Relaxed structures: F-43m SiC(100) on P-4m2 InGaAs2(100) [zincblende (110)]

8 cells of SiC(100) on 3 of InGaAs2(100), with [011] along [001]; the film is strained by +0.7% and −3.6% in the plane and +1.1% along its normal. The learned potential PET-MAD placed the film on the substrate, for up to three pairs of terminations. DFT then relaxed up to 6 Å on each side of the interface, with the rest of the substrate held and the rest of the film rigid, and the same atoms of each slab alone.

The strained slab of F-43m SiC(100) alone (72 C and 72 Si atoms), relaxed in r2SCAN+rVV10:
144
Lattice="0 5.929 0 -12.3861 0 0 0 0 33.6" pbc="T T F"
C -8.329 0.685 6.969
C -2.136 0.685 6.97
C -11.539 3.65 7.167
C -5.346 3.65 7.167
Si -7.903 2.026 8.03
Si -1.71 2.026 8.03
Si -11.019 2.083 7.976
Si -4.826 2.083 7.976
Si -11.019 5.216 7.976
Si -4.826 5.216 7.976
Si -7.903 5.274 8.031
Si -1.71 5.274 8.031
C -9.469 2.182 9.083
C -6.375 2.153 9.111
C -3.276 2.182 9.083
C -0.182 2.153 9.111
C -9.469 5.117 9.083
C -6.375 5.146 9.111
C -3.276 5.117 9.083
C -0.182 5.146 9.111
Si -9.449 0.685 10.198
Si -6.366 0.685 10.241
Si -3.255 0.685 10.198
Si -0.173 0.685 10.241
Si -9.48 3.649 10.199
Si -6.368 3.65 10.202
Si -3.287 3.649 10.199
Si -0.174 3.65 10.202
C -10.999 0.685 11.293
C -7.917 0.685 11.302
C -4.806 0.685 11.293
C -1.724 0.685 11.302
C -11.019 3.65 11.292
C -7.923 3.65 11.285
C -4.826 3.65 11.292
C -1.73 3.65 11.284
Si -11.01 2.17 12.409
Si -7.918 2.172 12.409
Si -4.817 2.17 12.409
Si -1.724 2.172 12.409
Si -11.01 5.13 12.409
Si -7.917 5.127 12.409
Si -4.817 5.129 12.409
Si -1.724 5.127 12.409
C -9.464 2.167 13.491
C -6.367 2.167 13.491
C -3.271 2.167 13.491
C -0.174 2.167 13.491
C -9.464 5.132 13.491
C -6.367 5.132 13.491
C -3.271 5.132 13.491
C -0.174 5.132 13.491
Si -9.464 0.685 14.61
Si -6.367 0.685 14.61
Si -3.271 0.685 14.61
Si -0.174 0.685 14.61
Si -9.464 3.65 14.61
Si -6.367 3.65 14.61
Si -3.271 3.65 14.61
Si -0.174 3.65 14.61
C -11.012 0.685 15.69
C -7.916 0.685 15.69
C -4.819 0.685 15.69
C -1.722 0.685 15.69
C -11.012 3.65 15.69
C -7.916 3.65 15.69
C -4.819 3.65 15.69
C -1.722 3.65 15.69
Si -11.012 2.167 16.81
Si -7.916 2.167 16.81
Si -4.819 2.167 16.81
Si -1.723 2.167 16.81
Si -11.012 5.132 16.81
Si -7.916 5.132 16.81
Si -4.819 5.132 16.81
Si -1.723 5.132 16.81
C -9.464 2.167 17.889
C -6.367 2.167 17.889
C -3.271 2.167 17.889
C -0.174 2.167 17.889
C -9.464 5.132 17.889
C -6.367 5.132 17.889
C -3.271 5.132 17.889
C -0.174 5.132 17.889
Si -9.464 0.685 19.009
Si -6.367 0.685 19.009
Si -3.271 0.685 19.009
Si -0.174 0.685 19.009
Si -9.464 3.65 19.009
Si -6.367 3.65 19.009
Si -3.271 3.65 19.009
Si -0.174 3.65 19.009
C -11.012 0.685 20.089
C -7.916 0.685 20.089
C -4.819 0.685 20.089
C -1.722 0.685 20.089
C -11.012 3.65 20.089
C -7.916 3.65 20.089
C -4.819 3.65 20.089
C -1.722 3.65 20.089
Si -11.013 2.168 21.201
Si -7.914 2.168 21.201
Si -4.82 2.168 21.201
Si -1.721 2.168 21.201
Si -11.01 5.133 21.201
Si -7.916 5.132 21.201
Si -4.817 5.133 21.201
Si -1.723 5.132 21.201
C -9.463 2.168 22.282
C -6.367 2.17 22.287
C -3.271 2.168 22.282
C -0.174 2.17 22.287
C -9.463 5.134 22.287
C -6.367 5.133 22.282
C -3.27 5.134 22.287
C -0.174 5.133 22.282
Si -9.463 0.698 23.397
Si -6.367 0.676 23.394
Si -3.27 0.698 23.397
Si -0.174 0.676 23.394
Si -9.463 3.641 23.394
Si -3.27 3.641 23.394
Si -6.367 3.662 23.397
Si -0.174 3.662 23.397
C -11.016 0.686 24.488
C -7.911 0.685 24.488
C -4.823 0.686 24.488
C -1.718 0.685 24.488
C -11.008 3.649 24.488
C -4.815 3.649 24.488
C -7.919 3.65 24.488
C -1.726 3.65 24.488
Si -11.288 2.169 25.571
Si -7.645 2.169 25.57
Si -5.095 2.169 25.571
Si -1.452 2.169 25.57
Si -10.742 5.133 25.57
Si -8.191 5.133 25.571
Si -4.549 5.133 25.57
Si -1.998 5.133 25.571
C -6.369 2.204 26.726
C -0.176 2.204 26.726
C -9.466 5.168 26.726
C -3.273 5.168 26.726

The interface (36 As, 72 C, 18 Ga, 18 In and 72 Si atoms), relaxed in r2SCAN+rVV10:
216
Lattice="0 5.929 0 -12.3861 0 0 0 0 57.6" pbc="T T F"
As -8.261 1.472 6.603
As -4.133 1.472 6.603
As -0.004 1.472 6.603
Ga -10.325 2.571 7.372
Ga -6.197 2.571 7.372
Ga -2.068 2.571 7.372
In -8.256 0.029 8.838
In -4.128 0.029 8.838
In 0.001 0.029 8.838
As -10.323 4.346 9.032
As -6.194 4.346 9.032
As -2.065 4.346 9.032
As -12.384 1.565 11.008
As -8.255 1.565 11.008
As -4.127 1.565 11.008
Ga -10.32 2.944 11.074
Ga -6.191 2.944 11.074
Ga -2.063 2.944 11.074
In -8.257 0 13.109
In -4.129 0 13.109
In 0 0 13.109
As -10.322 4.327 13.109
As -6.193 4.327 13.109
As -2.064 4.327 13.109
As -8.257 1.602 15.174
As -4.129 1.602 15.174
As 0 1.602 15.174
Ga -10.322 2.965 15.174
Ga -6.193 2.965 15.174
Ga -2.064 2.965 15.174
In -8.257 0 17.238
In -4.129 0 17.238
In 0 0 17.238
As -10.322 4.327 17.238
As -6.193 4.327 17.238
As -2.064 4.327 17.238
As -8.257 1.602 19.302
As -4.129 1.602 19.302
As 0 1.602 19.302
Ga -10.322 2.965 19.302
Ga -6.193 2.965 19.302
Ga -2.064 2.965 19.302
In -8.257 0 21.367
In -4.129 0 21.367
In 0 0 21.367
As -10.322 4.327 21.367
As -6.193 4.327 21.367
As -2.064 4.327 21.367
As -8.257 1.602 23.431
As -4.129 1.602 23.431
As 0 1.602 23.431
Ga -10.322 2.965 23.431
Ga -6.193 2.965 23.431
Ga -2.064 2.965 23.431
As -2.052 4.425 25.41
In -12.332 0.034 25.545
In -8.254 0.049 25.527
As -10.301 4.336 25.499
As -6.223 4.317 25.497
In -4.188 5.912 25.489
Ga -2.059 2.819 27.184
As -4.093 1.602 27.548
As -8.24 1.663 27.568
Ga -10.369 2.974 27.557
Ga -6.127 2.999 27.588
As -0.042 1.61 27.667
As -10.718 4.43 29.483
As -5.838 4.472 29.528
In -8.339 5.783 29.469
In -3.795 0.406 29.85
In -0.01 0.589 30.126
As -2.953 3.611 30.613
C -2 0.633 31.139
C -11.424 3.698 31.137
C -4.952 3.671 31.189
C -8.282 0.711 31.353
Si -11.346 2.217 32.248
Si -5.217 2.084 32.297
Si -2.119 2.087 32.261
Si -8.294 2.279 32.265
Si -8.292 5.085 32.336
Si -2.124 5.146 32.293
Si -11.395 5.066 32.367
Si -5.176 5.203 32.379
C -0.548 2.182 33.328
C -3.651 2.144 33.377
C -9.852 2.181 33.388
C -6.734 2.188 33.39
C -9.862 5.138 33.422
C -6.723 5.13 33.417
C -3.632 5.147 33.424
C -0.577 5.113 33.388
Si -9.84 0.704 34.498
Si -6.754 0.702 34.503
Si -3.645 0.692 34.54
Si -0.558 0.695 34.49
Si -9.865 3.647 34.518
Si -6.715 3.649 34.518
Si -3.65 3.637 34.505
Si -0.554 3.635 34.506
C -11.399 0.692 35.578
C -8.296 0.694 35.586
C -5.201 0.692 35.598
C -2.091 0.694 35.591
C -11.405 3.649 35.598
C -5.181 3.649 35.601
C -2.101 3.643 35.584
C -8.291 3.653 35.581
Si -11.395 2.168 36.708
Si -8.294 2.173 36.704
Si -5.196 2.169 36.714
Si -2.099 2.17 36.714
Si -11.395 5.138 36.703
Si -8.294 5.137 36.7
Si -5.196 5.136 36.709
Si -2.098 5.132 36.705
C -9.842 2.171 37.787
C -6.746 2.171 37.787
C -3.649 2.171 37.787
C -0.553 2.171 37.787
C -9.842 5.135 37.787
C -6.746 5.135 37.787
C -3.649 5.135 37.787
C -0.553 5.135 37.787
Si -9.842 0.688 38.907
Si -6.746 0.688 38.907
Si -3.65 0.688 38.907
Si -0.553 0.688 38.907
Si -9.842 3.653 38.907
Si -6.746 3.653 38.907
Si -3.65 3.653 38.907
Si -0.553 3.653 38.907
C -11.391 0.688 39.987
C -8.294 0.688 39.987
C -5.198 0.688 39.987
C -2.101 0.688 39.987
C -11.391 3.653 39.987
C -8.294 3.653 39.987
C -5.198 3.653 39.987
C -2.101 3.653 39.987
Si -11.391 2.171 41.107
Si -8.294 2.171 41.107
Si -5.198 2.171 41.107
Si -2.101 2.171 41.107
Si -11.391 5.135 41.107
Si -8.294 5.135 41.107
Si -5.198 5.135 41.107
Si -2.101 5.135 41.107
C -9.842 2.171 42.186
C -6.746 2.171 42.186
C -3.649 2.171 42.186
C -0.553 2.171 42.186
C -9.842 5.135 42.186
C -6.746 5.135 42.186
C -3.649 5.135 42.186
C -0.553 5.135 42.186
Si -9.842 0.688 43.306
Si -6.746 0.688 43.306
Si -3.65 0.688 43.306
Si -0.553 0.688 43.306
Si -9.842 3.653 43.306
Si -6.746 3.653 43.306
Si -3.65 3.653 43.306
Si -0.553 3.653 43.306
C -11.391 0.688 44.386
C -8.294 0.688 44.386
C -5.198 0.688 44.386
C -2.101 0.688 44.386
C -11.391 3.653 44.386
C -8.294 3.653 44.386
C -5.198 3.653 44.386
C -2.101 3.653 44.386
Si -11.391 2.171 45.498
Si -8.292 2.171 45.498
Si -5.198 2.171 45.498
Si -2.099 2.171 45.498
Si -11.389 5.136 45.498
Si -8.295 5.135 45.498
Si -5.196 5.136 45.498
Si -2.102 5.135 45.498
C -9.842 2.171 46.578
C -6.746 2.173 46.584
C -3.649 2.171 46.578
C -0.552 2.173 46.584
C -9.842 5.137 46.584
C -6.746 5.136 46.578
C -3.649 5.137 46.584
C -0.553 5.136 46.578
Si -9.842 0.701 47.693
Si -6.745 0.679 47.69
Si -3.649 0.701 47.693
Si -0.552 0.679 47.69
Si -9.842 3.644 47.69
Si -3.649 3.644 47.69
Si -6.746 3.665 47.693
Si -0.553 3.665 47.693
C -11.394 0.689 48.785
C -8.29 0.688 48.785
C -5.201 0.689 48.785
C -2.097 0.688 48.785
C -11.387 3.653 48.785
C -8.298 3.653 48.785
C -5.194 3.653 48.785
C -2.105 3.653 48.785
Si -11.667 2.172 49.867
Si -8.024 2.172 49.866
Si -5.473 2.172 49.867
Si -1.831 2.172 49.866
Si -11.12 5.136 49.866
Si -8.57 5.137 49.867
Si -4.927 5.136 49.866
Si -2.377 5.137 49.867
C -6.748 2.207 51.023
C -0.555 2.207 51.023
C -9.844 5.171 51.023
C -3.651 5.171 51.023

The interface (36 As, 72 C, 18 Ga, 18 In and 72 Si atoms), relaxed in r2SCAN+rVV10:
216
Lattice="0 5.929 0 -12.3861 0 0 0 0 60.48" pbc="T T F"
As -10.328 4.101 7.854
As -6.199 4.101 7.854
As -2.07 4.101 7.854
In -8.263 5.509 8.492
In -4.135 5.509 8.492
In -0.006 5.509 8.492
As -8.257 1.605 10.101
As -4.128 1.605 10.101
As 0 1.605 10.101
Ga -10.32 2.978 10.054
Ga -6.192 2.978 10.054
Ga -2.063 2.978 10.054
As -10.321 4.307 12.17
As -6.193 4.307 12.17
As -2.064 4.307 12.17
In -8.256 5.923 12.193
In -4.128 5.923 12.193
In 0.001 5.923 12.193
As -8.257 1.602 14.242
As -4.129 1.602 14.242
As 0 1.602 14.242
Ga -10.322 2.965 14.242
Ga -6.193 2.965 14.242
Ga -2.064 2.965 14.242
In -8.257 0 16.306
In -4.129 0 16.306
In 0 0 16.306
As -10.322 4.327 16.306
As -6.193 4.327 16.306
As -2.064 4.327 16.306
As -8.257 1.602 18.371
As -4.129 1.602 18.371
As 0 1.602 18.371
Ga -10.322 2.965 18.371
Ga -6.193 2.965 18.371
Ga -2.064 2.965 18.371
In -8.257 0 20.435
In -4.129 0 20.435
In 0 0 20.435
As -10.322 4.327 20.435
As -6.193 4.327 20.435
As -2.064 4.327 20.435
As -8.257 1.602 22.499
As -4.129 1.602 22.499
As 0 1.602 22.499
Ga -10.322 2.965 22.499
Ga -6.193 2.965 22.499
Ga -2.064 2.965 22.499
In -8.257 0 24.564
In -4.129 0 24.564
In 0 0 24.564
As -10.322 4.327 24.564
As -6.193 4.327 24.564
As -2.064 4.327 24.564
As -4.09 1.621 26.633
As -0.045 1.616 26.61
Ga -10.361 2.926 26.576
Ga -6.209 2.905 26.592
As -8.28 1.534 26.697
Ga -2.024 3.091 26.702
As -10.483 4.308 28.583
In -3.881 5.804 28.582
As -6.12 4.268 28.651
In -8.313 5.72 28.73
In -0.031 0.17 28.84
As -1.895 4.2 28.897
Ga -11.184 2.56 30.159
Ga -6.179 2.585 30.418
As -8.816 1.577 30.612
As -3.784 1.563 30.665
As -0.019 0.31 32.261
Ga -3.194 3.417 32.266
Si -12.297 2.784 32.447
Si -3.285 5.854 32.38
Si -9.132 0.44 32.585
Si -6.33 3.17 32.658
C -10.768 0.145 33.44
C -1.638 0.155 33.441
C -1.515 3.111 33.388
C -7.741 0.144 33.627
C -10.93 3.081 33.59
C -7.785 3.113 33.649
C -4.766 3.13 33.559
C -4.571 0.138 33.667
Si -1.55 4.577 34.546
Si -1.593 1.645 34.553
Si -10.818 4.58 34.594
Si -10.812 1.625 34.653
Si -7.74 1.63 34.695
Si -4.698 1.647 34.653
Si -7.782 4.597 34.691
Si -4.724 4.583 34.694
C -3.107 1.647 35.698
C -0.033 1.611 35.678
C -3.094 4.58 35.692
C -0.015 4.607 35.668
C -9.305 1.619 35.763
C -6.205 1.627 35.778
C -9.332 4.594 35.75
C -6.235 4.597 35.787
Si -3.106 0.146 36.811
Si -0.029 0.143 36.819
Si -3.106 3.114 36.834
Si -0.021 3.111 36.8
Si -9.319 0.14 36.864
Si -6.213 0.148 36.875
Si -9.321 3.11 36.857
Si -6.219 3.111 36.873
C -10.873 0.145 37.923
C -7.768 0.145 37.939
C -4.649 0.145 37.923
C -1.571 0.145 37.913
C -10.874 3.11 37.919
C -7.771 3.11 37.936
C -4.656 3.111 37.927
C -1.559 3.111 37.912
Si -10.86 1.628 39.04
Si -7.763 1.628 39.04
Si -4.667 1.628 39.04
Si -1.57 1.628 39.04
Si -10.86 4.592 39.04
Si -7.763 4.592 39.04
Si -4.667 4.592 39.04
Si -1.57 4.592 39.04
C -9.311 1.628 40.12
C -6.215 1.628 40.12
C -3.118 1.628 40.12
C -0.022 1.628 40.12
C -9.311 4.592 40.12
C -6.215 4.592 40.12
C -3.118 4.592 40.12
C -0.022 4.592 40.12
Si -9.311 0.145 41.24
Si -6.215 0.145 41.24
Si -3.118 0.145 41.24
Si -0.022 0.145 41.24
Si -9.311 3.11 41.24
Si -6.215 3.11 41.24
Si -3.118 3.11 41.24
Si -0.022 3.11 41.24
C -10.86 0.146 42.319
C -7.763 0.146 42.319
C -4.667 0.146 42.319
C -1.57 0.146 42.319
C -10.86 3.11 42.319
C -7.763 3.11 42.319
C -4.667 3.11 42.319
C -1.57 3.11 42.319
Si -10.86 1.628 43.439
Si -7.763 1.628 43.439
Si -4.667 1.628 43.439
Si -1.57 1.628 43.439
Si -10.86 4.592 43.439
Si -7.763 4.592 43.439
Si -4.667 4.592 43.439
Si -1.57 4.592 43.439
C -9.311 1.628 44.519
C -6.215 1.628 44.519
C -3.118 1.628 44.519
C -0.022 1.628 44.519
C -9.311 4.592 44.519
C -6.215 4.592 44.519
C -3.118 4.592 44.519
C -0.022 4.592 44.519
Si -9.311 0.145 45.639
Si -6.215 0.145 45.639
Si -3.118 0.145 45.639
Si -0.022 0.145 45.639
Si -9.311 3.11 45.639
Si -6.215 3.11 45.639
Si -3.118 3.11 45.639
Si -0.022 3.11 45.639
C -10.86 0.133 46.715
C -4.667 0.133 46.715
C -7.764 0.16 46.716
C -1.571 0.16 46.716
C -10.86 3.124 46.716
C -7.763 3.098 46.715
C -4.667 3.124 46.716
C -1.57 3.098 46.715
Si -10.86 1.629 47.801
Si -4.667 1.629 47.801
Si -7.763 4.593 47.801
Si -1.57 4.593 47.801
Si -7.763 1.629 47.864
Si -1.57 1.629 47.864
Si -10.859 4.594 47.864
Si -4.666 4.594 47.864
C -12.33 1.63 48.922
C -9.388 1.63 48.92
C -6.137 1.63 48.922
C -3.195 1.63 48.92
C -9.233 4.595 48.922
C -6.292 4.594 48.92
C -3.04 4.595 48.922
C -0.099 4.594 48.92
Si -9.311 0.149 50.051
Si -6.216 0.147 50.05
Si -3.118 0.149 50.051
Si -0.023 0.147 50.05
Si -9.312 3.111 50.05
Si -6.215 3.114 50.051
Si -3.119 3.111 50.05
Si -0.022 3.114 50.051
C -7.763 0.774 50.994
C -1.57 0.774 50.994
C -7.764 2.486 50.989
C -1.571 2.486 50.989
C -10.859 3.738 50.994
C -4.666 3.738 50.994
C -10.86 5.451 50.989
C -4.667 5.451 50.989
Si -7.774 1.638 52.645
Si -1.581 1.638 52.645
Si -10.871 4.603 52.645
Si -4.678 4.603 52.645

The strained slab of F-43m SiC(100) alone (72 C and 72 Si atoms), relaxed in r2SCAN+rVV10:
144
Lattice="0 5.929 0 -12.3861 0 0 0 0 34.56" pbc="T T F"
Si -9.309 0.134 6.944
Si -3.116 0.134 6.944
Si -6.212 3.099 6.944
Si -0.02 3.098 6.944
C -10.136 0.133 8.609
C -8.481 0.133 8.609
C -3.943 0.134 8.609
C -2.289 0.133 8.609
C -11.579 3.098 8.61
C -7.04 3.098 8.609
C -5.385 3.098 8.61
C -0.847 3.097 8.608
Si -10.857 1.615 9.569
Si -7.761 1.616 9.568
Si -4.665 1.615 9.568
Si -1.568 1.616 9.568
Si -10.857 4.58 9.568
Si -7.761 4.58 9.568
Si -4.664 4.581 9.569
Si -1.568 4.58 9.568
C -6.213 1.535 10.676
C -0.02 1.535 10.676
C -9.309 1.696 10.676
C -3.116 1.696 10.676
C -9.309 4.499 10.676
C -3.115 4.499 10.676
C -6.213 4.661 10.676
C -0.02 4.661 10.676
Si -9.309 0.133 11.755
Si -6.212 0.133 11.843
Si -3.116 0.133 11.754
Si -0.02 0.133 11.843
Si -9.309 3.098 11.843
Si -6.212 3.098 11.754
Si -3.116 3.098 11.843
Si -0.02 3.098 11.755
C -10.841 0.134 12.879
C -7.777 0.134 12.879
C -4.647 0.133 12.879
C -1.585 0.134 12.879
C -10.874 3.098 12.879
C -7.744 3.098 12.879
C -4.681 3.098 12.879
C -1.551 3.098 12.879
Si -10.857 1.616 13.997
Si -7.761 1.616 13.997
Si -4.664 1.616 13.997
Si -1.568 1.616 13.997
Si -10.857 4.58 13.997
Si -7.761 4.58 13.997
Si -4.664 4.58 13.997
Si -1.568 4.58 13.997
C -9.309 1.616 15.076
C -6.213 1.616 15.076
C -3.116 1.616 15.076
C -0.02 1.616 15.076
C -9.309 4.58 15.076
C -6.213 4.58 15.076
C -3.116 4.58 15.076
C -0.02 4.58 15.076
Si -9.309 0.133 16.196
Si -6.213 0.133 16.196
Si -3.116 0.133 16.196
Si -0.02 0.133 16.196
Si -9.309 3.098 16.196
Si -6.213 3.098 16.196
Si -3.116 3.098 16.196
Si -0.02 3.098 16.196
C -10.857 0.134 17.276
C -7.761 0.134 17.276
C -4.664 0.134 17.276
C -1.568 0.134 17.276
C -10.857 3.098 17.276
C -7.761 3.098 17.276
C -4.664 3.098 17.276
C -1.568 3.098 17.276
Si -10.857 1.616 18.396
Si -7.761 1.616 18.396
Si -4.664 1.616 18.396
Si -1.568 1.616 18.396
Si -10.857 4.58 18.396
Si -7.761 4.58 18.396
Si -4.664 4.58 18.396
Si -1.568 4.58 18.396
C -9.309 1.616 19.475
C -6.213 1.616 19.475
C -3.116 1.616 19.475
C -0.02 1.616 19.475
C -9.309 4.58 19.475
C -6.213 4.58 19.475
C -3.116 4.58 19.475
C -0.02 4.58 19.475
Si -9.309 0.133 20.595
Si -6.213 0.133 20.595
Si -3.116 0.133 20.595
Si -0.02 0.133 20.595
Si -9.309 3.098 20.595
Si -6.213 3.098 20.595
Si -3.116 3.098 20.595
Si -0.02 3.098 20.595
C -10.857 0.121 21.671
C -7.761 0.148 21.672
C -4.664 0.121 21.671
C -1.568 0.148 21.672
C -10.858 3.112 21.672
C -7.761 3.086 21.671
C -4.665 3.112 21.672
C -1.568 3.086 21.671
Si -10.858 1.617 22.758
Si -7.76 1.617 22.82
Si -4.665 1.617 22.758
Si -1.567 1.617 22.82
Si -10.857 4.582 22.82
Si -7.761 4.581 22.758
Si -4.664 4.582 22.82
Si -1.568 4.581 22.758
C -12.328 1.618 23.878
C -9.386 1.618 23.877
C -6.135 1.618 23.878
C -3.193 1.618 23.877
C -9.231 4.582 23.878
C -6.289 4.582 23.877
C -3.038 4.582 23.878
C -0.096 4.582 23.877
Si -9.309 0.137 25.008
Si -6.214 0.135 25.007
Si -3.116 0.137 25.008
Si -0.021 0.135 25.007
Si -9.31 3.099 25.007
Si -6.213 3.102 25.008
Si -3.117 3.099 25.007
Si -0.019 3.102 25.008
C -7.761 2.474 25.946
C -1.568 2.474 25.946
C -10.858 5.439 25.946
C -4.665 5.439 25.946
C -7.76 0.762 25.951
C -1.567 0.762 25.951
C -10.857 3.726 25.951
C -4.664 3.726 25.951
Si -7.772 1.626 27.602
Si -1.579 1.626 27.602
Si -10.868 4.591 27.602
Si -4.675 4.591 27.602
